Relaxed crystal structures

CrTi16V7O40 (P1), relaxed in r2SCAN+U:
{"group": "P1", "cell": {"a": 7.091, "b": 10.066, "c": 10.202, "alpha": 89.88, "beta": 89.99, "gamma": 69.75}, "sites": [["Cr", "1a", 0, 0, 0], ["Ti", "1a", 0.0821, 0.6338, 0.0069], ["Ti", "1a", 0.0836, 0.1331, 0.2412], ["Ti", "1a", 0.0835, 0.6311, 0.5058], ["Ti", "1a", 0.0851, 0.1331, 0.7411], ["Ti", "1a", 0.4114, 0.3697, 0.0058], ["Ti", "1a", 0.4129, 0.8687, 0.2392], ["Ti", "1a", 0.4146, 0.3682, 0.5044], ["Ti", "1a", 0.416, 0.8685, 0.7433], ["Ti", "1a", 0.5832, 0.1321, 0.2525], ["Ti", "1a", 0.5829, 0.6334, 0.4911], ["Ti", "1a", 0.5838, 0.6312, 0.9911], ["Ti", "1a", 0.5855, 0.1336, 0.7569], ["Ti", "1a", 0.9118, 0.368, 0.493], ["Ti", "1a", 0.9122, 0.8708, 0.2554], ["Ti", "1a", 0.9154, 0.3656, 0.9937], ["Ti", "1a", 0.9161, 0.8673, 0.7532], ["V", "1a", 0.498, 0.502, 0.7496], ["V", "1a", 0.4991, 0.5004, 0.2486], ["V", "1a", 0.5003, 0.0001, 0.4992], ["V", "1a", 0.5004, 0.9994, 0.9981], ["V", "1a", 0.9977, 0.5034, 0.2491], ["V", "1a", 0.9978, 0.5026, 0.7488], ["V", "1a", 0.9992, 0.002, 0.4989], ["O", "1a", 0.0248, 0.3125, 0.1615], ["O", "1a", 0.0286, 0.3072, 0.6674], ["O", "1a", 0.0295, 0.8115, 0.0796], ["O", "1a", 0.033, 0.8056, 0.5849], ["O", "1a", 0.1372, 0.9183, 0.8289], ["O", "1a", 0.138, 0.4166, 0.9252], ["O", "1a", 0.1383, 0.9198, 0.3205], ["O", "1a", 0.1392, 0.4178, 0.4263], ["O", "1a", 0.2475, 0.5026, 0.1425], ["O", "1a", 0.247, 0.9949, 0.0969], ["O", "1a", 0.2482, 0.0008, 0.6075], ["O", "1a", 0.249, 0.501, 0.6427], ["O", "1a", 0.3551, 0.5854, 0.9251], ["O", "1a", 0.3575, 0.5847, 0.4249], ["O", "1a", 0.3596, 0.0853, 0.8225], ["O", "1a", 0.3648, 0.082, 0.3202], ["O", "1a", 0.4617, 0.1964, 0.0826], ["O", "1a", 0.4665, 0.6951, 0.1629], ["O", "1a", 0.4658, 0.6976, 0.6642], ["O", "1a", 0.4687, 0.1958, 0.5856], ["O", "1a", 0.5281, 0.8059, 0.4124], ["O", "1a", 0.5298, 0.3047, 0.3335], ["O", "1a", 0.5313, 0.3058, 0.8347], ["O", "1a", 0.5325, 0.8047, 0.9131], ["O", "1a", 0.638, 0.4174, 0.5732], ["O", "1a", 0.639, 0.4163, 0.0716], ["O", "1a", 0.6409, 0.9125, 0.1735], ["O", "1a", 0.6426, 0.916, 0.6779], ["O", "1a", 0.7479, 0.5025, 0.3556], ["O", "1a", 0.7493, 0.5005, 0.8557], ["O", "1a", 0.7506, 0.0011, 0.3906], ["O", "1a", 0.7565, 0.0001, 0.8971], ["O", "1a", 0.854, 0.078, 0.1647], ["O", "1a", 0.8548, 0.5886, 0.573], ["O", "1a", 0.8562, 0.5873, 0.0722], ["O", "1a", 0.8584, 0.0845, 0.6762], ["O", "1a", 0.9613, 0.1991, 0.4195], ["O", "1a", 0.9671, 0.697, 0.8341], ["O", "1a", 0.9687, 0.6977, 0.3336], ["O", "1a", 0.9709, 0.1882, 0.9181]]}

CuTi16V7O40 (P-1), relaxed in r2SCAN+U:
{"group": "P-1", "cell": {"a": 10.074, "b": 10.248, "c": 7.087, "alpha": 90.01, "beta": 110.85, "gamma": 90.03}, "sites": [["Cu", "1a", 0, 0, 0], ["V", "1b", 0, 0, 0.5], ["V", "1c", 0, 0.5, 0], ["V", "1g", 0, 0.5, 0.5], ["V", "2i", 0.5005, 0.2503, 0.0006], ["V", "2i", 0.5002, 0.2498, 0.5002], ["Ti", "2i", 0.132, 0.2431, 0.2142], ["Ti", "2i", 0.1317, 0.7458, 0.2166], ["Ti", "2i", 0.6329, 0.4915, 0.2172], ["Ti", "2i", 0.631, 0.9939, 0.2163], ["Ti", "2i", 0.1299, 0.7592, 0.7178], ["Ti", "2i", 0.1349, 0.2553, 0.7178], ["Ti", "2i", 0.6331, 0.0075, 0.7171], ["Ti", "2i", 0.6323, 0.5059, 0.7153], ["O", "2i", 0.0004, 0.1101, 0.2534], ["O", "2i", -0.0002, 0.5989, 0.2577], ["O", "2i", 0.5011, 0.357, 0.2507], ["O", "2i", 0.5, 0.8566, 0.2495], ["O", "2i", 0.0884, 0.1879, 0.941], ["O", "2i", 0.0849, 0.676, 0.9447], ["O", "2i", 0.5854, 0.4268, 0.9438], ["O", "2i", 0.5845, 0.9267, 0.943], ["O", "2i", 0.0829, 0.8228, 0.4412], ["O", "2i", 0.0843, 0.3271, 0.4436], ["O", "2i", 0.5843, 0.0733, 0.4426], ["O", "2i", 0.584, 0.5736, 0.4421], ["O", "2i", 0.196, 0.0859, 0.6624], ["O", "2i", 0.1897, 0.5822, 0.661], ["O", "2i", 0.6965, 0.3363, 0.6624], ["O", "2i", 0.696, 0.8353, 0.6645], ["O", "2i", 0.197, 0.9108, 0.166], ["O", "2i", 0.1953, 0.4158, 0.1658], ["O", "2i", 0.695, 0.1649, 0.1652], ["O", "2i", 0.694, 0.6635, 0.1641]]}

BeTi16V7O40 (P1), relaxed in r2SCAN+U:
{"group": "P1", "cell": {"a": 7.105, "b": 10.059, "c": 10.165, "alpha": 90, "beta": 89.96, "gamma": 69.74}, "sites": [["Be", "1a", 0, 0, 0], ["Ti", "1a", 0.2829, 0.4487, 0.5075], ["Ti", "1a", 0.285, 0.4497, 0.0058], ["Ti", "1a", 0.2871, 0.9504, 0.74], ["Ti", "1a", 0.2897, 0.9484, 0.2444], ["Ti", "1a", 0.4536, 0.2148, 0.2547], ["Ti", "1a", 0.4546, 0.213, 0.7577], ["Ti", "1a", 0.4558, 0.7096, 0.4932], ["Ti", "1a", 0.4555, 0.7128, 0.9911], ["Ti", "1a", 0.7817, 0.9534, 0.7639], ["Ti", "1a", 0.7833, 0.9538, 0.2525], ["Ti", "1a", 0.7841, 0.4486, 0.9931], ["Ti", "1a", 0.7875, 0.4467, 0.4906], ["Ti", "1a", 0.9464, 0.2104, 0.2363], ["Ti", "1a", 0.9497, 0.216, 0.7488], ["Ti", "1a", 0.9525, 0.7163, 0.5063], ["Ti", "1a", 0.9541, 0.7119, 0.006], ["V", "1a", 0.3655, 0.0794, 0.4976], ["V", "1a", 0.3695, 0.582, 0.2496], ["V", "1a", 0.3696, 0.5816, 0.7486], ["V", "1a", 0.3706, 0.0818, 0.997], ["V", "1a", 0.8684, 0.079, 0.4978], ["V", "1a", 0.8695, 0.5818, 0.7488], ["V", "1a", 0.8706, 0.5826, 0.2489], ["O", "1a", 0.0102, 0.4998, 0.9268], ["O", "1a", 0.011, 0.4961, 0.425], ["O", "1a", 0.0117, 0.996, 0.8426], ["O", "1a", 0.0124, 0.9968, 0.3199], ["O", "1a", 0.1152, 0.0713, 0.093], ["O", "1a", 0.1148, 0.0768, 0.6092], ["O", "1a", 0.1191, 0.5815, 0.6429], ["O", "1a", 0.12, 0.5829, 0.1434], ["O", "1a", 0.2257, 0.1672, 0.8219], ["O", "1a", 0.2273, 0.6659, 0.4262], ["O", "1a", 0.2277, 0.1606, 0.3151], ["O", "1a", 0.2279, 0.6665, 0.9249], ["O", "1a", 0.3342, 0.2769, 0.0833], ["O", "1a", 0.3375, 0.7764, 0.6645], ["O", "1a", 0.3383, 0.2745, 0.5829], ["O", "1a", 0.3392, 0.7764, 0.1633], ["O", "1a", 0.3989, 0.3863, 0.334], ["O", "1a", 0.3996, 0.3874, 0.834], ["O", "1a", 0.3997, 0.8864, 0.9142], ["O", "1a", 0.4022, 0.8832, 0.4132], ["O", "1a", 0.5095, 0.9949, 0.673], ["O", "1a", 0.5109, 0.4978, 0.0728], ["O", "1a", 0.5116, 0.496, 0.5718], ["O", "1a", 0.5143, 0.9939, 0.1713], ["O", "1a", 0.6101, 0.0803, 0.8879], ["O", "1a", 0.6164, 0.0786, 0.3922], ["O", "1a", 0.6194, 0.583, 0.8552], ["O", "1a", 0.6211, 0.5801, 0.3544], ["O", "1a", 0.7229, 0.1688, 0.1822], ["O", "1a", 0.7284, 0.6654, 0.5721], ["O", "1a", 0.7278, 0.6702, 0.0737], ["O", "1a", 0.732, 0.1619, 0.6775], ["O", "1a", 0.8332, 0.2848, 0.9103], ["O", "1a", 0.8364, 0.7769, 0.8348], ["O", "1a", 0.8404, 0.7795, 0.332], ["O", "1a", 0.8414, 0.2743, 0.4114], ["O", "1a", 0.8995, 0.8864, 0.5886], ["O", "1a", 0.9015, 0.3851, 0.6628], ["O", "1a", 0.9018, 0.3858, 0.1642], ["O", "1a", 0.9152, 0.8934, 0.0745]]}

PtTi16V7O40 (P-1), relaxed in r2SCAN+U:
{"group": "P-1", "cell": {"a": 10.162, "b": 10.237, "c": 7.083, "alpha": 90.25, "beta": 110.27, "gamma": 90.44}, "sites": [["Pt", "1a", 0, 0, 0], ["V", "1b", 0, 0, 0.5], ["V", "1c", 0, 0.5, 0], ["V", "1g", 0, 0.5, 0.5], ["V", "2i", 0.4985, 0.2509, -0.0021], ["V", "2i", 0.4989, 0.2505, 0.4988], ["Ti", "2i", 0.1331, 0.2419, 0.2169], ["Ti", "2i", 0.1399, 0.7409, 0.2221], ["Ti", "2i", 0.6317, 0.4938, 0.2156], ["Ti", "2i", 0.6368, 0.9905, 0.2171], ["Ti", "2i", 0.1368, 0.7543, 0.7209], ["Ti", "2i", 0.1286, 0.2586, 0.7124], ["Ti", "2i", 0.6216, 0.0045, 0.7113], ["Ti", "2i", 0.6325, 0.5107, 0.7158], ["O", "2i", -0.0017, 0.1045, 0.2469], ["O", "2i", -0.0022, 0.6061, 0.2494], ["O", "2i", 0.5004, 0.3565, 0.2496], ["O", "2i", 0.5102, 0.8558, 0.2545], ["O", "2i", 0.078, 0.1755, 0.9396], ["O", "2i", 0.0871, 0.6766, 0.9453], ["O", "2i", 0.5836, 0.428, 0.9411], ["O", "2i", 0.5855, 0.9267, 0.9452], ["O", "2i", 0.0867, 0.8223, 0.4463], ["O", "2i", 0.0831, 0.3223, 0.4397], ["O", "2i", 0.5809, 0.0736, 0.4363], ["O", "2i", 0.5844, 0.5746, 0.4423], ["O", "2i", 0.1922, 0.0853, 0.6645], ["O", "2i", 0.1962, 0.5844, 0.6655], ["O", "2i", 0.6935, 0.344, 0.6553], ["O", "2i", 0.6984, 0.8353, 0.6663], ["O", "2i", 0.2308, 0.8911, 0.1861], ["O", "2i", 0.1939, 0.412, 0.1621], ["O", "2i", 0.6935, 0.1666, 0.1636], ["O", "2i", 0.6979, 0.6654, 0.1653]]}

SrTi16V7O40 (P-1), relaxed in r2SCAN+U:
{"group": "P-1", "cell": {"a": 10.057, "b": 10.452, "c": 7.115, "alpha": 89.43, "beta": 110.39, "gamma": 90.46}, "sites": [["Sr", "1a", 0, 0, 0], ["V", "1b", 0, 0, 0.5], ["V", "1c", 0, 0.5, 0], ["V", "1g", 0, 0.5, 0.5], ["V", "2i", 0.5005, 0.2495, 0.0014], ["V", "2i", 0.4968, 0.2496, 0.4977], ["Ti", "2i", 0.1368, 0.2551, 0.2295], ["Ti", "2i", 0.1377, 0.7305, 0.2142], ["Ti", "2i", 0.6327, 0.4927, 0.2129], ["Ti", "2i", 0.6347, 0.9909, 0.2126], ["Ti", "2i", 0.133, 0.7538, 0.7065], ["Ti", "2i", 0.1322, 0.2616, 0.7231], ["Ti", "2i", 0.6264, 0.0076, 0.7091], ["Ti", "2i", 0.6274, 0.5069, 0.7115], ["O", "2i", 0.0049, 0.1245, 0.274], ["O", "2i", 0.0032, 0.6017, 0.2525], ["O", "2i", 0.5001, 0.3586, 0.25], ["O", "2i", 0.5067, 0.858, 0.253], ["O", "2i", 0.0924, 0.2016, 0.9562], ["O", "2i", 0.0884, 0.6723, 0.9396], ["O", "2i", 0.5842, 0.4269, 0.9437], ["O", "2i", 0.5846, 0.9287, 0.9425], ["O", "2i", 0.0819, 0.8191, 0.4314], ["O", "2i", 0.0888, 0.3321, 0.4512], ["O", "2i", 0.5808, 0.0726, 0.4371], ["O", "2i", 0.5835, 0.5737, 0.4406], ["O", "2i", 0.1922, 0.0878, 0.6785], ["O", "2i", 0.196, 0.5842, 0.6619], ["O", "2i", 0.6896, 0.3405, 0.6579], ["O", "2i", 0.6998, 0.8394, 0.6662], ["O", "2i", 0.2165, 0.8951, 0.18], ["O", "2i", 0.1967, 0.4221, 0.1699], ["O", "2i", 0.6974, 0.1642, 0.1709], ["O", "2i", 0.6938, 0.6619, 0.1616]]}

FeTi16V7O40 (P-1), relaxed in r2SCAN+U:
{"group": "P-1", "cell": {"a": 10.077, "b": 10.258, "c": 7.092, "alpha": 90.04, "beta": 110.77, "gamma": 90.02}, "sites": [["Fe", "1a", 0, 0, 0], ["V", "1b", 0, 0, 0.5], ["V", "1c", 0, 0.5, 0], ["V", "1g", 0, 0.5, 0.5], ["V", "2i", 0.4999, 0.2499, 0.0001], ["V", "2i", 0.4996, 0.2498, 0.4997], ["Ti", "2i", 0.1325, 0.2434, 0.2157], ["Ti", "2i", 0.1325, 0.7412, 0.2168], ["Ti", "2i", 0.6323, 0.4924, 0.2159], ["Ti", "2i", 0.6322, 0.9927, 0.216], ["Ti", "2i", 0.1319, 0.7574, 0.7161], ["Ti", "2i", 0.1322, 0.2577, 0.7163], ["Ti", "2i", 0.6325, 0.0081, 0.7164], ["Ti", "2i", 0.6316, 0.5073, 0.7155], ["O", "2i", -0.0008, 0.1076, 0.2498], ["O", "2i", 0.0006, 0.6058, 0.251], ["O", "2i", 0.4998, 0.3567, 0.2499], ["O", "2i", 0.5001, 0.8567, 0.25], ["O", "2i", 0.0858, 0.1811, 0.9434], ["O", "2i", 0.0853, 0.6759, 0.9431], ["O", "2i", 0.5845, 0.4266, 0.9427], ["O", "2i", 0.5846, 0.9269, 0.9424], ["O", "2i", 0.0844, 0.823, 0.4424], ["O", "2i", 0.0845, 0.3238, 0.4423], ["O", "2i", 0.5844, 0.0731, 0.4428], ["O", "2i", 0.5844, 0.5734, 0.4426], ["O", "2i", 0.1952, 0.086, 0.6647], ["O", "2i", 0.1953, 0.5857, 0.6641], ["O", "2i", 0.6946, 0.3363, 0.6628], ["O", "2i", 0.696, 0.8363, 0.6645], ["O", "2i", 0.1964, 0.9116, 0.1647], ["O", "2i", 0.1953, 0.4147, 0.1649], ["O", "2i", 0.6952, 0.1641, 0.1647], ["O", "2i", 0.6952, 0.6639, 0.1642]]}

Ti16V7SiO40 (P-1), relaxed in r2SCAN+U:
{"group": "P-1", "cell": {"a": 10.152, "b": 10.121, "c": 7.067, "alpha": 89.88, "beta": 111.02, "gamma": 89.74}, "sites": [["Si", "1a", 0, 0, 0], ["V", "1b", 0, 0, 0.5], ["V", "1c", 0, 0.5, 0], ["V", "1g", 0, 0.5, 0.5], ["V", "2i", 0.4979, 0.2485, -0.0013], ["V", "2i", 0.5014, 0.2504, 0.5003], ["Ti", "2i", 0.1326, 0.2423, 0.2147], ["Ti", "2i", 0.1299, 0.7458, 0.2195], ["Ti", "2i", 0.632, 0.4951, 0.2176], ["Ti", "2i", 0.6286, 0.9928, 0.2195], ["Ti", "2i", 0.1342, 0.7582, 0.7238], ["Ti", "2i", 0.131, 0.2504, 0.7126], ["Ti", "2i", 0.6395, 0.0057, 0.7222], ["Ti", "2i", 0.6329, 0.5057, 0.7195], ["O", "2i", -0.0032, 0.0876, 0.2242], ["O", "2i", -0.0014, 0.6121, 0.2452], ["O", "2i", 0.5016, 0.3556, 0.2497], ["O", "2i", 0.4976, 0.8559, 0.2504], ["O", "2i", 0.0724, 0.1493, 0.9372], ["O", "2i", 0.0802, 0.6795, 0.9427], ["O", "2i", 0.5824, 0.4245, 0.9439], ["O", "2i", 0.5841, 0.9267, 0.9422], ["O", "2i", 0.0879, 0.8262, 0.4502], ["O", "2i", 0.081, 0.3185, 0.4446], ["O", "2i", 0.5888, 0.0743, 0.449], ["O", "2i", 0.5862, 0.574, 0.4432], ["O", "2i", 0.1959, 0.0825, 0.6559], ["O", "2i", 0.1945, 0.5873, 0.6666], ["O", "2i", 0.6959, 0.3281, 0.6679], ["O", "2i", 0.6873, 0.8363, 0.6643], ["O", "2i", 0.1748, 0.9298, 0.1474], ["O", "2i", 0.1968, 0.4217, 0.1601], ["O", "2i", 0.6938, 0.165, 0.159], ["O", "2i", 0.6979, 0.6678, 0.1649]]}

PdTi16V7O40 (P-1), relaxed in r2SCAN+U:
{"group": "P-1", "cell": {"a": 10.076, "b": 10.316, "c": 7.101, "alpha": 90.21, "beta": 110.79, "gamma": 89.87}, "sites": [["Pd", "1a", 0, 0, 0], ["V", "1b", 0, 0, 0.5], ["V", "1c", 0, 0.5, 0], ["V", "1g", 0, 0.5, 0.5], ["V", "2i", 0.5008, 0.2498, 0.0003], ["V", "2i", 0.5001, 0.2499, 0.4998], ["Ti", "2i", 0.1331, 0.2462, 0.2146], ["Ti", "2i", 0.1311, 0.7415, 0.2178], ["Ti", "2i", 0.6317, 0.4914, 0.2157], ["Ti", "2i", 0.6312, 0.9934, 0.2153], ["Ti", "2i", 0.1311, 0.7569, 0.7161], ["Ti", "2i", 0.1369, 0.2569, 0.7156], ["Ti", "2i", 0.6313, 0.0069, 0.7149], ["Ti", "2i", 0.6314, 0.5057, 0.7138], ["O", "2i", 0.0027, 0.1133, 0.2593], ["O", "2i", 0.0021, 0.596, 0.2605], ["O", "2i", 0.5007, 0.3574, 0.25], ["O", "2i", 0.5016, 0.8572, 0.2505], ["O", "2i", 0.0964, 0.2028, 0.9413], ["O", "2i", 0.0848, 0.676, 0.9442], ["O", "2i", 0.585, 0.4265, 0.9433], ["O", "2i", 0.5842, 0.9271, 0.9426], ["O", "2i", 0.081, 0.8211, 0.4401], ["O", "2i", 0.084, 0.3301, 0.4422], ["O", "2i", 0.5827, 0.0728, 0.4408], ["O", "2i", 0.5832, 0.5732, 0.4422], ["O", "2i", 0.1958, 0.0863, 0.664], ["O", "2i", 0.1913, 0.5828, 0.6627], ["O", "2i", 0.696, 0.3374, 0.6604], ["O", "2i", 0.6967, 0.8353, 0.6648], ["O", "2i", 0.2041, 0.9039, 0.1741], ["O", "2i", 0.1958, 0.4184, 0.1687], ["O", "2i", 0.6963, 0.1645, 0.1673], ["O", "2i", 0.6919, 0.6619, 0.1667]]}

PdTi16V7O40 (P-1), relaxed in HSE06:
{"group": "P-1", "cell": {"a": 10.011, "b": 10.32, "c": 7.086, "alpha": 90.27, "beta": 110.84, "gamma": 89.85}, "sites": [["Pd", "1a", 0, 0, 0], ["V", "1b", 0, 0, 0.5], ["V", "1c", 0, 0.5, 0], ["V", "1g", 0, 0.5, 0.5], ["V", "2i", 0.501, 0.2497, 0.0005], ["V", "2i", 0.4997, 0.2499, 0.4993], ["Ti", "2i", 0.1326, 0.2453, 0.2119], ["Ti", "2i", 0.1307, 0.7386, 0.2169], ["Ti", "2i", 0.6314, 0.4896, 0.2132], ["Ti", "2i", 0.6303, 0.9918, 0.2131], ["Ti", "2i", 0.1307, 0.7583, 0.7139], ["Ti", "2i", 0.1377, 0.2579, 0.7142], ["Ti", "2i", 0.6315, 0.0087, 0.7124], ["Ti", "2i", 0.631, 0.5071, 0.7112], ["O", "2i", 0.0035, 0.1157, 0.2601], ["O", "2i", 0.0028, 0.5965, 0.2629], ["O", "2i", 0.5011, 0.3586, 0.2501], ["O", "2i", 0.5017, 0.8585, 0.2507], ["O", "2i", 0.0983, 0.2065, 0.9407], ["O", "2i", 0.0846, 0.6775, 0.9444], ["O", "2i", 0.5851, 0.4277, 0.9432], ["O", "2i", 0.5844, 0.9286, 0.9425], ["O", "2i", 0.0805, 0.8195, 0.4401], ["O", "2i", 0.0839, 0.3312, 0.4429], ["O", "2i", 0.5825, 0.0716, 0.4403], ["O", "2i", 0.5832, 0.572, 0.4419], ["O", "2i", 0.1976, 0.0886, 0.6663], ["O", "2i", 0.192, 0.584, 0.6655], ["O", "2i", 0.6971, 0.3394, 0.6627], ["O", "2i", 0.6985, 0.8374, 0.6685], ["O", "2i", 0.2062, 0.9009, 0.1794], ["O", "2i", 0.1974, 0.4171, 0.1724], ["O", "2i", 0.6979, 0.1626, 0.1705], ["O", "2i", 0.6928, 0.6602, 0.1698]]}
